Relaxed structures from a DFT study of an adlayer of Cp on Si-terminated NiSi2(111)

They can include metastable forms and reference structures, such as a clean host or a free molecule. Learned potentials proposed many of the starting structures, and made any amorphous part.

A slab (C5H5Ni48Si96), relaxed in rev-vdW-DF2 with the first 72 atoms held:
154
Lattice="13.3188 0 0 -6.6594 11.5344 0 0 0 30" pbc="T T F"
Si 2.22 0 6
Si 8.879 0 6
Si -1.11 1.922 6
Si 5.549 1.922 6
Si 2.22 3.845 6
Si 8.879 3.845 6
Si -1.11 5.767 6
Si 5.55 5.767 6
Si -4.44 7.69 6
Si 2.22 7.69 6
Si -1.11 9.612 6
Si 5.55 9.612 6
Ni 4.44 0 6.785
Ni 11.099 0 6.785
Ni 1.11 1.922 6.785
Ni 7.769 1.922 6.785
Ni -2.22 3.845 6.785
Ni 4.44 3.845 6.785
Ni 1.11 5.767 6.785
Ni 7.769 5.767 6.785
Ni -2.22 7.69 6.785
Ni 4.44 7.69 6.785
Ni -5.549 9.612 6.785
Ni 1.11 9.612 6.785
Si 0 0 7.57
Si 6.659 0 7.57
Si 3.33 1.922 7.57
Si 9.989 1.922 7.57
Si 0 3.845 7.57
Si 6.659 3.845 7.57
Si -3.33 5.767 7.57
Si 3.33 5.767 7.57
Si 0 7.69 7.57
Si 6.659 7.69 7.57
Si -3.33 9.612 7.57
Si 3.33 9.612 7.57
Si 4.44 0 9.139
Si 11.099 0 9.139
Si 1.11 1.922 9.139
Si 7.769 1.922 9.139
Si -2.22 3.845 9.139
Si 4.44 3.845 9.139
Si 1.11 5.767 9.139
Si 7.769 5.767 9.139
Si -2.22 7.69 9.139
Si 4.44 7.69 9.139
Si -5.549 9.612 9.139
Si 1.11 9.612 9.139
Ni 0 0 9.924
Ni 6.659 0 9.924
Ni 3.33 1.922 9.924
Ni 9.989 1.922 9.924
Ni 0 3.845 9.924
Ni 6.659 3.845 9.924
Ni -3.33 5.767 9.924
Ni 3.33 5.767 9.924
Ni 0 7.69 9.924
Ni 6.659 7.69 9.924
Ni -3.33 9.612 9.924
Ni 3.33 9.612 9.924
Si 2.22 0 10.709
Si 8.879 0 10.709
Si -1.11 1.922 10.709
Si 5.549 1.922 10.709
Si 2.22 3.845 10.709
Si 8.879 3.845 10.709
Si -1.11 5.767 10.709
Si 5.55 5.767 10.709
Si -4.44 7.69 10.709
Si 2.22 7.69 10.709
Si -1.11 9.612 10.709
Si 5.55 9.612 10.709
Si 0.003 0.004 12.284
Si 3.32 1.906 12.27
Si 10.006 1.929 12.282
Si -0.017 3.854 12.274
Si 6.686 3.857 12.275
Si -3.329 5.782 12.277
Si 3.327 5.796 12.275
Si -0.003 7.707 12.282
Si 6.674 7.715 12.28
Si -3.328 9.617 12.284
Si 3.343 9.62 12.277
Si 0.017 11.524 12.274
Ni 5.566 1.899 13.038
Ni 2.192 3.848 13.038
Ni 8.898 0 13.064
Ni -1.097 1.925 13.087
Ni 8.895 3.853 13.063
Ni -1.119 5.783 13.064
Ni 5.57 5.802 13.054
Ni -4.436 7.694 13.086
Ni 2.219 7.707 13.063
Ni -1.114 9.625 13.087
Ni 5.552 9.617 13.086
Ni -4.441 11.531 13.074
Si 4.44 3.845 13.583
Si 7.785 1.919 13.831
Si 1.099 5.779 13.831
Si 4.431 0.004 13.886
Si 11.109 0.003 13.872
Si 1.118 1.917 13.886
Si -2.214 3.849 13.865
Si 7.782 5.768 13.876
Si -2.223 7.7 13.872
Si 4.434 7.7 13.876
Si -5.548 9.614 13.882
Si 1.111 9.619 13.866
Si 8.905 0.005 15.445
Si 5.561 1.926 15.418
Si 2.217 3.857 15.418
Si -1.119 5.792 15.445
Si -1.066 1.935 15.475
Si 8.908 3.848 15.46
Si 5.588 5.833 15.463
Si 2.208 7.716 15.46
Si 8.876 7.686 15.475
Si 5.548 9.608 15.475
Si -1.121 9.656 15.475
Si -4.447 11.522 15.473
Ni 4.478 3.912 15.758
Ni 7.787 1.921 16.124
Ni 1.1 5.782 16.124
Ni 11.126 0.015 16.184
Ni 4.422 0.066 16.217
Ni 1.176 1.941 16.217
Ni -2.191 3.857 16.177
Ni 7.779 5.745 16.198
Ni -2.221 7.721 16.184
Ni 4.415 7.687 16.198
Ni 1.106 9.643 16.177
Ni 7.759 9.594 16.194
Si 0.036 0.024 16.928
Si 6.66 0.033 16.915
Si 9.986 1.934 16.899
Si 6.561 3.804 16.867
Si 0.028 3.862 16.915
Si 3.344 5.662 16.867
Si -3.323 5.774 16.917
Si 0.012 7.693 16.899
Si 6.649 7.672 16.948
Si 3.332 9.621 16.917
Si -3.327 9.655 16.928
Si 3.455 2.14 16.959
C 4.085 3.232 18.486
C 5.636 3.463 18.609
C 3.514 4.692 18.609
H 6.167 2.595 19.029
H 2.498 4.719 19.032
H 3.786 2.715 19.422
C 5.717 4.701 19.428
C 4.549 5.378 19.428
H 6.639 5.039 19.904
H 4.384 6.347 19.903

A slab (C5H5Ni48Si96), relaxed in rev-vdW-DF2 with the first 72 atoms held:
154
Lattice="13.3188 0 0 -6.6594 11.5344 0 0 0 30" pbc="T T F"
Si 2.22 0 6
Si 8.879 0 6
Si -1.11 1.922 6
Si 5.549 1.922 6
Si 2.22 3.845 6
Si 8.879 3.845 6
Si -1.11 5.767 6
Si 5.55 5.767 6
Si -4.44 7.69 6
Si 2.22 7.69 6
Si -1.11 9.612 6
Si 5.55 9.612 6
Ni 4.44 0 6.785
Ni 11.099 0 6.785
Ni 1.11 1.922 6.785
Ni 7.769 1.922 6.785
Ni -2.22 3.845 6.785
Ni 4.44 3.845 6.785
Ni 1.11 5.767 6.785
Ni 7.769 5.767 6.785
Ni -2.22 7.69 6.785
Ni 4.44 7.69 6.785
Ni -5.549 9.612 6.785
Ni 1.11 9.612 6.785
Si 0 0 7.57
Si 6.659 0 7.57
Si 3.33 1.922 7.57
Si 9.989 1.922 7.57
Si 0 3.845 7.57
Si 6.659 3.845 7.57
Si -3.33 5.767 7.57
Si 3.33 5.767 7.57
Si 0 7.69 7.57
Si 6.659 7.69 7.57
Si -3.33 9.612 7.57
Si 3.33 9.612 7.57
Si 4.44 0 9.139
Si 11.099 0 9.139
Si 1.11 1.922 9.139
Si 7.769 1.922 9.139
Si -2.22 3.845 9.139
Si 4.44 3.845 9.139
Si 1.11 5.767 9.139
Si 7.769 5.767 9.139
Si -2.22 7.69 9.139
Si 4.44 7.69 9.139
Si -5.549 9.612 9.139
Si 1.11 9.612 9.139
Ni 0 0 9.924
Ni 6.659 0 9.924
Ni 3.33 1.922 9.924
Ni 9.989 1.922 9.924
Ni 0 3.845 9.924
Ni 6.659 3.845 9.924
Ni -3.33 5.767 9.924
Ni 3.33 5.767 9.924
Ni 0 7.69 9.924
Ni 6.659 7.69 9.924
Ni -3.33 9.612 9.924
Ni 3.33 9.612 9.924
Si 2.22 0 10.709
Si 8.879 0 10.709
Si -1.11 1.922 10.709
Si 5.549 1.922 10.709
Si 2.22 3.845 10.709
Si 8.879 3.845 10.709
Si -1.11 5.767 10.709
Si 5.55 5.767 10.709
Si -4.44 7.69 10.709
Si 2.22 7.69 10.709
Si -1.11 9.612 10.709
Si 5.55 9.612 10.709
Si 0.008 0.009 12.28
Si 6.658 0.01 12.275
Si 3.337 1.932 12.28
Si 9.995 1.934 12.277
Si 0.009 3.857 12.277
Si 6.665 3.855 12.274
Si -3.321 5.773 12.275
Si 3.339 5.781 12.276
Si 0.006 7.7 12.274
Si 6.667 7.698 12.277
Si -3.322 9.622 12.279
Si 3.335 9.621 12.277
Ni 2.226 0.008 13.068
Ni 8.875 0.009 13.055
Ni -1.102 1.935 13.06
Ni 5.557 1.933 13.074
Ni 2.229 3.858 13.063
Ni 8.881 3.852 13.066
Ni -1.102 5.777 13.069
Ni 5.557 5.774 13.07
Ni -4.43 7.693 13.063
Ni 2.222 7.698 13.068
Ni -1.101 9.618 13.073
Ni 5.557 9.617 13.062
Si 11.101 0.006 13.819
Si 1.115 1.929 13.844
Si -5.545 9.616 13.846
Si 4.442 0.004 13.86
Si 7.775 1.925 13.863
Si -2.216 3.848 13.855
Si 4.443 3.851 13.858
Si 1.117 5.774 13.855
Si 7.776 5.77 13.856
Si -2.216 7.693 13.858
Si 4.444 7.696 13.856
Si 1.116 9.619 13.862
Si 8.878 0.009 15.432
Si 2.227 3.85 15.44
Si 8.886 3.847 15.447
Si -1.098 5.776 15.447
Si 5.561 5.777 15.448
Si -4.431 7.7 15.441
Si 2.227 7.706 15.447
Si 2.229 0.007 15.469
Si -1.105 1.936 15.457
Si 5.553 1.935 15.455
Si -1.107 9.619 15.454
Si 5.555 9.617 15.459
Ni 11.091 0.01 16.092
Ni 1.117 1.931 16.135
Ni -5.541 9.617 16.138
Ni 4.453 0.009 16.169
Ni 7.778 1.929 16.176
Ni -2.215 3.857 16.164
Ni 4.444 3.856 16.17
Ni 1.121 5.777 16.165
Ni 7.78 5.774 16.164
Ni -2.214 7.696 16.169
Ni 4.444 7.695 16.166
Ni 1.119 9.623 16.175
Si 6.668 0.009 16.891
Si 3.32 1.93 16.911
Si 10.018 1.91 16.911
Si 0.012 3.847 16.891
Si 6.667 3.854 16.902
Si -3.321 5.772 16.886
Si 3.338 5.78 16.884
Si 0.008 7.698 16.901
Si 6.672 7.704 16.894
Si -3.338 9.621 16.912
Si 3.358 9.642 16.909
Si 13.291 0.009 16.954
C 6.602 11.531 18.938
H 6.049 9.343 19.246
H -5.641 11.496 19.173
H -0.469 2.214 19.252
C 12.498 1.189 19.362
C 5.765 10.388 19.359
C 11.293 0.781 19.871
C 4.59 10.87 19.871
H 10.502 1.434 20.237
H 3.757 10.269 20.235

A slab (C5H5Ni48Si96), relaxed in rev-vdW-DF2 with the first 72 atoms held:
154
Lattice="13.3188 0 0 -6.6594 11.5344 0 0 0 30" pbc="T T F"
Si 2.22 0 6
Si 8.879 0 6
Si -1.11 1.922 6
Si 5.549 1.922 6
Si 2.22 3.845 6
Si 8.879 3.845 6
Si -1.11 5.767 6
Si 5.55 5.767 6
Si -4.44 7.69 6
Si 2.22 7.69 6
Si -1.11 9.612 6
Si 5.55 9.612 6
Ni 4.44 0 6.785
Ni 11.099 0 6.785
Ni 1.11 1.922 6.785
Ni 7.769 1.922 6.785
Ni -2.22 3.845 6.785
Ni 4.44 3.845 6.785
Ni 1.11 5.767 6.785
Ni 7.769 5.767 6.785
Ni -2.22 7.69 6.785
Ni 4.44 7.69 6.785
Ni -5.549 9.612 6.785
Ni 1.11 9.612 6.785
Si 0 0 7.57
Si 6.659 0 7.57
Si 3.33 1.922 7.57
Si 9.989 1.922 7.57
Si 0 3.845 7.57
Si 6.659 3.845 7.57
Si -3.33 5.767 7.57
Si 3.33 5.767 7.57
Si 0 7.69 7.57
Si 6.659 7.69 7.57
Si -3.33 9.612 7.57
Si 3.33 9.612 7.57
Si 4.44 0 9.139
Si 11.099 0 9.139
Si 1.11 1.922 9.139
Si 7.769 1.922 9.139
Si -2.22 3.845 9.139
Si 4.44 3.845 9.139
Si 1.11 5.767 9.139
Si 7.769 5.767 9.139
Si -2.22 7.69 9.139
Si 4.44 7.69 9.139
Si -5.549 9.612 9.139
Si 1.11 9.612 9.139
Ni 0 0 9.924
Ni 6.659 0 9.924
Ni 3.33 1.922 9.924
Ni 9.989 1.922 9.924
Ni 0 3.845 9.924
Ni 6.659 3.845 9.924
Ni -3.33 5.767 9.924
Ni 3.33 5.767 9.924
Ni 0 7.69 9.924
Ni 6.659 7.69 9.924
Ni -3.33 9.612 9.924
Ni 3.33 9.612 9.924
Si 2.22 0 10.709
Si 8.879 0 10.709
Si -1.11 1.922 10.709
Si 5.549 1.922 10.709
Si 2.22 3.845 10.709
Si 8.879 3.845 10.709
Si -1.11 5.767 10.709
Si 5.55 5.767 10.709
Si -4.44 7.69 10.709
Si 2.22 7.69 10.709
Si -1.11 9.612 10.709
Si 5.55 9.612 10.709
Si 0.014 0.003 12.275
Si 6.676 0.022 12.275
Si 3.342 1.929 12.278
Si 9.993 1.926 12.287
Si 0.018 3.846 12.28
Si 6.655 3.859 12.272
Si 3.355 5.78 12.295
Si 9.978 5.779 12.277
Si 0.018 7.713 12.28
Si 6.655 7.702 12.272
Si -3.325 9.632 12.286
Si 3.341 9.632 12.279
Ni 8.857 3.853 13.042
Ni -1.104 5.779 13.036
Ni 8.859 7.703 13.04
Ni -1.088 9.643 13.047
Ni 2.222 0.016 13.085
Ni 8.882 0.006 13.086
Ni -1.09 1.913 13.05
Ni 5.558 1.933 13.068
Ni 2.239 3.842 13.057
Ni 5.584 5.778 13.103
Ni 2.239 7.715 13.055
Ni 5.557 9.623 13.069
Si 11.09 3.84 13.761
Si 1.128 5.776 13.787
Si -2.228 7.71 13.759
Si 4.447 0.011 13.864
Si 11.106 0.003 13.865
Si 1.114 1.937 13.896
Si 7.771 1.934 13.87
Si 4.452 3.851 13.873
Si 7.804 5.774 13.934
Si 4.45 7.696 13.873
Si -5.549 9.615 13.87
Si 1.114 9.612 13.893
Si -1.097 1.912 15.45
Si 8.872 3.842 15.445
Si -1.106 5.779 15.399
Si -4.448 7.717 15.443
Si -1.098 9.645 15.446
Si 2.218 0.039 15.475
Si 5.558 1.941 15.452
Si 2.25 3.862 15.465
Si 5.62 5.781 15.501
Si 2.25 7.694 15.463
Si 5.557 9.62 15.453
Si 2.216 11.519 15.475
Ni 11.075 3.805 16
Ni 1.123 5.778 16.046
Ni -2.245 7.752 15.998
Ni 4.44 0.036 16.174
Ni 7.761 1.908 16.181
Ni 1.104 1.98 16.222
Ni 4.485 3.868 16.183
Ni 4.484 7.692 16.184
Ni 1.102 9.576 16.218
Ni -5.558 9.651 16.18
Ni 4.438 11.522 16.176
Ni 7.885 5.78 16.277
Si 0 0.04 16.913
Si 3.333 1.957 16.917
Si 10.009 1.954 16.889
Si 6.709 3.861 16.928
Si 3.289 5.778 16.915
Si 6.706 7.698 16.928
Si -3.311 9.603 16.885
Si 3.331 9.599 16.913
Si 0.001 11.518 16.909
Si -0.093 3.95 16.953
Si -0.093 7.609 16.953
Si -2.959 5.779 17.085
C -1.665 5.777 18.634
C -0.697 4.553 18.75
C -0.698 7.002 18.749
H -1.176 3.669 19.203
H -1.177 7.885 19.202
C 0.462 5.104 19.509
H -2.296 5.777 19.543
C 0.462 6.452 19.509
H 1.255 4.475 19.919
H 1.254 7.082 19.918

A slab (C5H5Ni48Si96), relaxed in rev-vdW-DF2 with the first 72 atoms held:
154
Lattice="13.3188 0 0 -6.6594 11.5344 0 0 0 30" pbc="T T F"
Si 2.22 0 6
Si 8.879 0 6
Si -1.11 1.922 6
Si 5.549 1.922 6
Si 2.22 3.845 6
Si 8.879 3.845 6
Si -1.11 5.767 6
Si 5.55 5.767 6
Si -4.44 7.69 6
Si 2.22 7.69 6
Si -1.11 9.612 6
Si 5.55 9.612 6
Ni 4.44 0 6.785
Ni 11.099 0 6.785
Ni 1.11 1.922 6.785
Ni 7.769 1.922 6.785
Ni -2.22 3.845 6.785
Ni 4.44 3.845 6.785
Ni 1.11 5.767 6.785
Ni 7.769 5.767 6.785
Ni -2.22 7.69 6.785
Ni 4.44 7.69 6.785
Ni -5.549 9.612 6.785
Ni 1.11 9.612 6.785
Si 0 0 7.57
Si 6.659 0 7.57
Si 3.33 1.922 7.57
Si 9.989 1.922 7.57
Si 0 3.845 7.57
Si 6.659 3.845 7.57
Si -3.33 5.767 7.57
Si 3.33 5.767 7.57
Si 0 7.69 7.57
Si 6.659 7.69 7.57
Si -3.33 9.612 7.57
Si 3.33 9.612 7.57
Si 4.44 0 9.139
Si 11.099 0 9.139
Si 1.11 1.922 9.139
Si 7.769 1.922 9.139
Si -2.22 3.845 9.139
Si 4.44 3.845 9.139
Si 1.11 5.767 9.139
Si 7.769 5.767 9.139
Si -2.22 7.69 9.139
Si 4.44 7.69 9.139
Si -5.549 9.612 9.139
Si 1.11 9.612 9.139
Ni 0 0 9.924
Ni 6.659 0 9.924
Ni 3.33 1.922 9.924
Ni 9.989 1.922 9.924
Ni 0 3.845 9.924
Ni 6.659 3.845 9.924
Ni -3.33 5.767 9.924
Ni 3.33 5.767 9.924
Ni 0 7.69 9.924
Ni 6.659 7.69 9.924
Ni -3.33 9.612 9.924
Ni 3.33 9.612 9.924
Si 2.22 0 10.709
Si 8.879 0 10.709
Si -1.11 1.922 10.709
Si 5.549 1.922 10.709
Si 2.22 3.845 10.709
Si 8.879 3.845 10.709
Si -1.11 5.767 10.709
Si 5.55 5.767 10.709
Si -4.44 7.69 10.709
Si 2.22 7.69 10.709
Si -1.11 9.612 10.709
Si 5.55 9.612 10.709
Si 0.005 0.011 12.283
Si 6.666 0.007 12.281
Si 3.342 1.933 12.273
Si 9.997 1.928 12.282
Si 0.007 3.852 12.282
Si 6.662 3.854 12.267
Si -3.322 5.779 12.267
Si 3.335 5.771 12.275
Si 0.002 7.693 12.273
Si 6.657 7.71 12.286
Si -3.32 9.62 12.275
Si 3.333 9.623 12.284
Ni 8.878 3.863 13.049
Ni 2.236 0.011 13.053
Ni 8.883 0.006 13.076
Ni -1.103 1.928 13.074
Ni 5.557 1.934 13.072
Ni 2.229 3.847 13.067
Ni -1.111 5.774 13.072
Ni 5.557 5.769 13.059
Ni -4.432 7.693 13.059
Ni 2.216 7.688 13.054
Ni -1.103 9.611 13.067
Ni 5.543 9.639 13.097
Si 1.117 1.922 13.846
Si 7.774 1.93 13.849
Si -2.221 3.847 13.848
Si 4.437 7.692 13.827
Si -5.542 9.621 13.828
Si 1.115 9.609 13.848
Si 4.451 0.001 13.853
Si 11.092 0.022 13.892
Si 4.443 3.849 13.862
Si 1.111 5.762 13.853
Si 7.769 5.777 13.853
Si -2.218 7.692 13.861
Si 2.261 0.002 15.435
Si 2.222 3.839 15.449
Si 8.871 3.873 15.406
Si 5.558 5.767 15.435
Si -4.431 7.69 15.435
Si 2.208 7.661 15.435
Si -1.096 9.614 15.448
Si 8.871 -0.001 15.458
Si -1.094 1.934 15.458
Si 5.55 1.923 15.454
Si -1.098 5.772 15.453
Si 5.542 9.638 15.494
Ni 1.121 1.908 16.146
Ni 4.442 7.678 16.113
Ni -5.53 9.611 16.113
Ni 1.126 9.602 16.149
Ni 11.072 0.057 16.225
Ni 7.767 1.932 16.158
Ni 4.441 3.848 16.174
Ni -2.215 3.858 16.158
Ni 1.112 5.754 16.168
Ni 7.775 5.771 16.172
Ni -2.211 7.696 16.172
Ni -2.199 11.533 16.167
Si 9.956 1.993 16.839
Si 3.328 1.915 16.913
Si 0.016 3.831 16.927
Si 6.659 3.853 16.89
Si -3.324 5.777 16.888
Si 3.34 5.782 16.894
Si 0.02 7.694 16.913
Si 6.655 7.709 16.909
Si -3.335 9.616 16.896
Si 3.336 9.565 16.906
Si -6.611 11.513 16.909
Si 0.014 11.52 16.93
C 4.45 11.515 18.336
C 3.8 10.159 18.698
C 5.95 11.405 18.698
H 10.625 0.814 18.869
H -0.315 0.71 19.294
C 4.897 9.397 19.349
C 6.066 10.074 19.348
H 2.875 10.233 19.293
H 4.758 8.397 19.762
H 7.003 9.697 19.762

A slab (C10H10Ni48Si96), relaxed in rev-vdW-DF2 with the first 72 atoms held:
164
Lattice="13.3188 0 0 -6.6594 11.5344 0 0 0 30" pbc="T T F"
Si 2.22 0 6
Si 8.879 0 6
Si -1.11 1.922 6
Si 5.549 1.922 6
Si 2.22 3.845 6
Si 8.879 3.845 6
Si -1.11 5.767 6
Si 5.55 5.767 6
Si -4.44 7.69 6
Si 2.22 7.69 6
Si -1.11 9.612 6
Si 5.55 9.612 6
Ni 4.44 0 6.785
Ni 11.099 0 6.785
Ni 1.11 1.922 6.785
Ni 7.769 1.922 6.785
Ni -2.22 3.845 6.785
Ni 4.44 3.845 6.785
Ni 1.11 5.767 6.785
Ni 7.769 5.767 6.785
Ni -2.22 7.69 6.785
Ni 4.44 7.69 6.785
Ni -5.549 9.612 6.785
Ni 1.11 9.612 6.785
Si 0 0 7.57
Si 6.659 0 7.57
Si 3.33 1.922 7.57
Si 9.989 1.922 7.57
Si 0 3.845 7.57
Si 6.659 3.845 7.57
Si -3.33 5.767 7.57
Si 3.33 5.767 7.57
Si 0 7.69 7.57
Si 6.659 7.69 7.57
Si -3.33 9.612 7.57
Si 3.33 9.612 7.57
Si 4.44 0 9.139
Si 11.099 0 9.139
Si 1.11 1.922 9.139
Si 7.769 1.922 9.139
Si -2.22 3.845 9.139
Si 4.44 3.845 9.139
Si 1.11 5.767 9.139
Si 7.769 5.767 9.139
Si -2.22 7.69 9.139
Si 4.44 7.69 9.139
Si -5.549 9.612 9.139
Si 1.11 9.612 9.139
Ni 0 0 9.924
Ni 6.659 0 9.924
Ni 3.33 1.922 9.924
Ni 9.989 1.922 9.924
Ni 0 3.845 9.924
Ni 6.659 3.845 9.924
Ni -3.33 5.767 9.924
Ni 3.33 5.767 9.924
Ni 0 7.69 9.924
Ni 6.659 7.69 9.924
Ni -3.33 9.612 9.924
Ni 3.33 9.612 9.924
Si 2.22 0 10.709
Si 8.879 0 10.709
Si -1.11 1.922 10.709
Si 5.549 1.922 10.709
Si 2.22 3.845 10.709
Si 8.879 3.845 10.709
Si -1.11 5.767 10.709
Si 5.55 5.767 10.709
Si -4.44 7.69 10.709
Si 2.22 7.69 10.709
Si -1.11 9.612 10.709
Si 5.55 9.612 10.709
Si 6.675 0.021 12.278
Si 3.365 1.928 12.28
Si 9.972 1.927 12.283
Si 0.007 3.857 12.269
Si 6.674 3.854 12.289
Si 3.359 5.793 12.282
Si 9.979 5.756 12.277
Si 0.026 7.707 12.282
Si 6.652 7.701 12.277
Si -3.321 9.625 12.282
Si 3.325 9.618 12.282
Si 6.649 11.528 12.283
Ni 2.254 3.872 13.034
Ni -1.096 5.754 13.035
Ni -4.424 11.527 13.049
Ni 5.566 1.927 13.076
Ni 12.179 1.938 13.055
Ni 8.887 3.848 13.088
Ni 5.576 5.78 13.079
Ni 2.228 7.693 13.077
Ni 8.855 7.694 13.056
Ni -1.086 9.648 13.068
Ni 5.537 9.616 13.059
Ni 2.214 11.532 13.078
Si 1.114 1.933 13.607
Si -2.212 7.684 13.616
Si 4.466 3.857 13.848
Si 4.447 0.015 13.899
Si 11.086 0.003 13.851
Si 7.777 1.925 13.893
Si -2.222 3.86 13.911
Si 1.119 5.764 13.86
Si 7.782 5.766 13.903
Si 4.443 7.691 13.88
Si 1.12 9.609 13.893
Si 7.75 9.62 13.859
Si -1.12 1.956 15.447
Si 2.261 3.851 15.417
Si -1.111 5.79 15.443
Si -4.449 7.712 15.449
Si 5.578 1.927 15.485
Si 8.911 3.835 15.5
Si 5.611 5.787 15.474
Si 2.232 7.655 15.487
Si 5.525 9.61 15.456
Si -1.072 9.689 15.488
Si -4.413 11.495 15.493
Si 2.207 11.516 15.471
Ni 1.148 1.887 15.783
Ni -2.193 7.779 15.789
Ni 11.086 0.019 16.144
Ni 4.486 3.87 16.141
Ni 4.433 0.027 16.224
Ni 7.789 1.903 16.205
Ni -2.176 3.891 16.25
Ni 1.109 5.704 16.162
Ni 7.848 5.78 16.232
Ni 4.455 7.677 16.194
Ni 1.121 9.571 16.214
Ni 7.733 9.63 16.16
Si 0.014 0.118 16.873
Si 3.242 1.987 16.889
Si 10.021 1.955 16.947
Si 6.687 3.866 16.931
Si 3.318 5.752 16.922
Si -0.094 7.622 16.893
Si 6.684 7.714 16.948
Si -3.317 9.522 16.918
Si 3.346 9.626 16.922
Si 0.124 3.663 16.981
Si -3.191 5.971 16.981
Si -0.006 11.522 16.975
C 0.752 2.563 18.506
C -2.573 7.068 18.514
C 0.194 1.095 18.614
C 2.302 2.338 18.624
C -1.023 7.284 18.637
C -3.135 8.532 18.657
H 12.495 1.056 19.033
H 2.832 3.209 19.04
H -0.499 6.408 19.048
H -4.151 8.558 19.081
C 1.229 0.413 19.436
C 2.391 1.102 19.445
H -2.878 6.546 19.445
H 0.45 3.064 19.451
C -0.929 8.512 19.469
C -2.093 9.197 19.482
H 3.314 0.779 19.928
H -0.002 8.839 19.942
H -5.594 10.978 19.911
H -2.245 10.161 19.968

A slab (C10H10Ni48Si96), relaxed in rev-vdW-DF2 with the first 72 atoms held:
164
Lattice="13.3188 0 0 -6.6594 11.5344 0 0 0 30" pbc="T T F"
Si 2.22 0 6
Si 8.879 0 6
Si -1.11 1.922 6
Si 5.549 1.922 6
Si 2.22 3.845 6
Si 8.879 3.845 6
Si -1.11 5.767 6
Si 5.55 5.767 6
Si -4.44 7.69 6
Si 2.22 7.69 6
Si -1.11 9.612 6
Si 5.55 9.612 6
Ni 4.44 0 6.785
Ni 11.099 0 6.785
Ni 1.11 1.922 6.785
Ni 7.769 1.922 6.785
Ni -2.22 3.845 6.785
Ni 4.44 3.845 6.785
Ni 1.11 5.767 6.785
Ni 7.769 5.767 6.785
Ni -2.22 7.69 6.785
Ni 4.44 7.69 6.785
Ni -5.549 9.612 6.785
Ni 1.11 9.612 6.785
Si 0 0 7.57
Si 6.659 0 7.57
Si 3.33 1.922 7.57
Si 9.989 1.922 7.57
Si 0 3.845 7.57
Si 6.659 3.845 7.57
Si -3.33 5.767 7.57
Si 3.33 5.767 7.57
Si 0 7.69 7.57
Si 6.659 7.69 7.57
Si -3.33 9.612 7.57
Si 3.33 9.612 7.57
Si 4.44 0 9.139
Si 11.099 0 9.139
Si 1.11 1.922 9.139
Si 7.769 1.922 9.139
Si -2.22 3.845 9.139
Si 4.44 3.845 9.139
Si 1.11 5.767 9.139
Si 7.769 5.767 9.139
Si -2.22 7.69 9.139
Si 4.44 7.69 9.139
Si -5.549 9.612 9.139
Si 1.11 9.612 9.139
Ni 0 0 9.924
Ni 6.659 0 9.924
Ni 3.33 1.922 9.924
Ni 9.989 1.922 9.924
Ni 0 3.845 9.924
Ni 6.659 3.845 9.924
Ni -3.33 5.767 9.924
Ni 3.33 5.767 9.924
Ni 0 7.69 9.924
Ni 6.659 7.69 9.924
Ni -3.33 9.612 9.924
Ni 3.33 9.612 9.924
Si 2.22 0 10.709
Si 8.879 0 10.709
Si -1.11 1.922 10.709
Si 5.549 1.922 10.709
Si 2.22 3.845 10.709
Si 8.879 3.845 10.709
Si -1.11 5.767 10.709
Si 5.55 5.767 10.709
Si -4.44 7.69 10.709
Si 2.22 7.69 10.709
Si -1.11 9.612 10.709
Si 5.55 9.612 10.709
Si 0.028 0.025 12.283
Si 3.312 1.922 12.284
Si 10.015 1.946 12.283
Si 0.001 3.865 12.275
Si 6.668 3.854 12.276
Si -3.307 5.792 12.286
Si 3.313 5.766 12.282
Si -0.015 7.693 12.287
Si 6.698 7.7 12.273
Si -3.322 9.618 12.29
Si 3.334 9.619 12.276
Si -0.012 11.514 12.273
Ni 5.525 1.91 13.038
Ni 5.569 5.76 13.03
Ni 5.588 9.635 13.037
Ni 2.23 11.523 13.031
Ni -1.093 1.948 13.054
Ni 2.204 3.852 13.058
Ni 8.9 3.887 13.071
Ni -1.103 5.77 13.099
Ni -4.427 7.696 13.082
Ni 2.189 7.701 13.071
Ni -1.108 9.612 13.087
Ni -4.428 11.531 13.102
Si 7.772 1.92 13.609
Si 4.452 7.692 13.609
Si 11.117 0.015 13.81
Si 4.427 3.843 13.815
Si 1.112 1.927 13.881
Si -2.21 3.852 13.894
Si 1.107 5.769 13.897
Si 7.771 5.788 13.905
Si -2.217 7.692 13.906
Si -5.533 9.608 13.901
Si 1.1 9.627 13.906
Si -2.216 11.524 13.905
Si 8.882 0.026 15.432
Si 5.538 1.915 15.426
Si 5.537 5.784 15.432
Si 5.573 9.627 15.424
Si -1.087 1.942 15.455
Si 2.206 3.841 15.458
Si 8.892 3.936 15.493
Si -1.1 5.764 15.5
Si -4.425 7.689 15.497
Si 2.146 7.73 15.494
Si -1.105 9.605 15.498
Si -4.425 11.522 15.506
Ni 7.794 2.003 15.784
Ni 4.37 7.716 15.785
Ni 11.117 0.015 16.084
Ni 4.431 3.843 16.09
Ni 4.48 0.004 16.232
Ni 1.121 1.917 16.195
Ni 11.093 3.838 16.215
Ni 1.129 5.775 16.218
Ni 7.71 5.809 16.237
Ni -2.204 7.675 16.216
Ni 7.756 9.585 16.227
Ni 1.115 9.69 16.239
Si 13.285 0.001 16.925
Si 9.892 1.877 16.878
Si 3.358 1.96 16.932
Si 0.006 3.85 16.943
Si 6.656 3.751 16.894
Si 3.427 5.835 16.876
Si 3.424 9.576 16.889
Si 6.774 0.21 16.978
Si 9.95 5.77 16.976
Si 0.028 7.734 16.984
Si 6.43 7.703 16.98
Si -3.326 9.621 16.956
C 7.403 1.309 18.503
C 5.16 7.708 18.504
C 8.954 1.529 18.619
C 6.84 2.772 18.638
C 4.19 6.477 18.619
C 4.177 8.929 18.636
H 9.481 0.656 19.036
H 4.679 5.584 19.04
H 5.826 2.797 19.066
H 4.662 9.82 19.063
H 7.103 0.792 19.44
C 9.047 2.761 19.446
C 3.074 7.016 19.44
H 5.756 7.708 19.441
C 3.068 8.367 19.449
C 7.883 3.446 19.455
H 9.975 3.094 19.914
H 7.732 4.416 19.933
H 2.317 6.382 19.904
H 2.304 8.986 19.922
